Relaxed crystal structures

BaHfAu2Ga2 (P-6m2), relaxed in r2SCAN+rVV10:
{"group": "P-6m2", "cell": {"a": 4.46, "c": 7.835}, "sites": [["Ba", "1a", 0, 0, 0], ["Hf", "1b", 0, 0, 0.5], ["Au", "2h", "1/3", "2/3", 0.3096], ["Ga", "2i", "2/3", "1/3", 0.3233]]}

CsRu2Au2Ga4 (I4/mmm), relaxed in r2SCAN+rVV10:
{"group": "I4/mmm", "cell": {"a": 4.179, "c": 21.28}, "sites": [["Cs", "2a", 0, 0, 0], ["Ru", "4e", 0, 0, 0.2401], ["Au", "4e", 0, 0, 0.3977], ["Ga", "8g", 0, 0.5, 0.1781]]}

CsRh4Ga2Ge2 (I4/mmm), relaxed in r2SCAN+rVV10:
{"group": "I4/mmm", "cell": {"a": 4.15, "c": 20.388}, "sites": [["Cs", "2a", 0, 0, 0], ["Ga", "4e", 0, 0, 0.2426], ["Ge", "4e", 0, 0, 0.3886], ["Rh", "8g", 0, 0.5, 0.1747]]}

CsIr4Ga2Ge2 (I4/mmm), relaxed in r2SCAN+rVV10:
{"group": "I4/mmm", "cell": {"a": 4.129, "c": 20.486}, "sites": [["Cs", "2a", 0, 0, 0], ["Ga", "4e", 0, 0, 0.2426], ["Ge", "4e", 0, 0, 0.3937], ["Ir", "8g", 0, 0.5, 0.1724]]}

CsIr4Ga2Sn2 (I4/mmm), relaxed in r2SCAN:
{"group": "I4/mmm", "cell": {"a": 4.184, "c": 22.423}, "sites": [["Cs", "2a", 0, 0, 0], ["Ga", "4e", 0, 0, 0.2441], ["Sn", "4e", 0, 0, 0.3923], ["Ir", "8g", 0, 0.5, 0.1815]]}

CsIr4Ga2Si2 (I4/mmm), relaxed in r2SCAN+rVV10:
{"group": "I4/mmm", "cell": {"a": 4.109, "c": 20.362}, "sites": [["Cs", "2a", 0, 0, 0], ["Ga", "4e", 0, 0, 0.2419], ["Si", "4e", 0, 0, 0.3881], ["Ir", "8g", 0, 0.5, 0.1697]]}

CsIr2Si2 (I4/mmm), no spin, relaxed in r2SCAN+rVV10:
{"group": "I4/mmm", "cell": {"a": 4.081, "c": 14.224}, "sites": [["Cs", "2a", 0, 0, 0], ["Ir", "4d", 0, 0.5, 0.25], ["Si", "4e", 0, 0, 0.3319]]}

KLaHf2Au4Ga4 (P-6m2), relaxed in r2SCAN+rVV10:
{"group": "P-6m2", "cell": {"a": 4.432, "c": 15.187}, "sites": [["K", "1a", 0, 0, 0], ["La", "1b", 0, 0, 0.5], ["Hf", "2g", 0, 0, 0.2553], ["Au", "2h", "1/3", "2/3", 0.1659], ["Au", "2h", "1/3", "2/3", 0.3641], ["Ga", "2i", "2/3", "1/3", 0.1679], ["Ga", "2i", "2/3", "1/3", 0.3538]]}

KHf2Au3Ga3 (P-6m2), relaxed in r2SCAN+rVV10:
{"group": "P-6m2", "cell": {"a": 4.446, "c": 10.959}, "sites": [["K", "1a", 0, 0, 0], ["Hf", "2g", 0, 0, 0.3494], ["Au", "2h", "1/3", "2/3", 0.2296], ["Au", "1d", "1/3", "2/3", 0.5], ["Ga", "2i", "2/3", "1/3", 0.2333], ["Ga", "1f", "2/3", "1/3", 0.5]]}

KHf2Au3Ga3 (P-6m2), relaxed in r2SCAN:
{"group": "P-6m2", "cell": {"a": 4.458, "c": 11.097}, "sites": [["K", "1a", 0, 0, 0], ["Hf", "2g", 0, 0, 0.3502], ["Au", "2h", "1/3", "2/3", 0.2322], ["Au", "1d", "1/3", "2/3", 0.5], ["Ga", "2i", "2/3", "1/3", 0.2357], ["Ga", "1f", "2/3", "1/3", 0.5]]}

KZr2Au3Ga3 (P-6m2), relaxed in r2SCAN:
{"group": "P-6m2", "cell": {"a": 4.48, "c": 11.173}, "sites": [["K", "1a", 0, 0, 0], ["Zr", "2g", 0, 0, 0.3493], ["Au", "2h", "1/3", "2/3", 0.2293], ["Au", "1d", "1/3", "2/3", 0.5], ["Ga", "2i", "2/3", "1/3", 0.2347], ["Ga", "1f", "2/3", "1/3", 0.5]]}

CsZr2Au3Ga3 (P-6m2), relaxed in r2SCAN+rVV10:
{"group": "P-6m2", "cell": {"a": 4.479, "c": 11.788}, "sites": [["Cs", "1a", 0, 0, 0], ["Zr", "2g", 0, 0, 0.358], ["Au", "2h", "1/3", "2/3", 0.2451], ["Au", "1d", "1/3", "2/3", 0.5], ["Ga", "2i", "2/3", "1/3", 0.2507], ["Ga", "1f", "2/3", "1/3", 0.5]]}

CsZr2Au3Ga3 (P-6m2), no spin, relaxed in r2SCAN+rVV10:
{"group": "P-6m2", "cell": {"a": 4.491, "c": 11.786}, "sites": [["Cs", "1a", 0, 0, 0], ["Zr", "2g", 0, 0, 0.3568], ["Au", "1d", "1/3", "2/3", 0.5], ["Au", "2i", "2/3", "1/3", 0.2531], ["Ga", "1f", "2/3", "1/3", 0.5], ["Ga", "2h", "1/3", "2/3", 0.2502]]}

RbZr2Au3Ga3 (P-6m2), relaxed in r2SCAN+rVV10:
{"group": "P-6m2", "cell": {"a": 4.474, "c": 11.394}, "sites": [["Rb", "1a", 0, 0, 0], ["Zr", "2g", 0, 0, 0.3529], ["Au", "2h", "1/3", "2/3", 0.2359], ["Au", "1d", "1/3", "2/3", 0.5], ["Ga", "2i", "2/3", "1/3", 0.2415], ["Ga", "1f", "2/3", "1/3", 0.5]]}
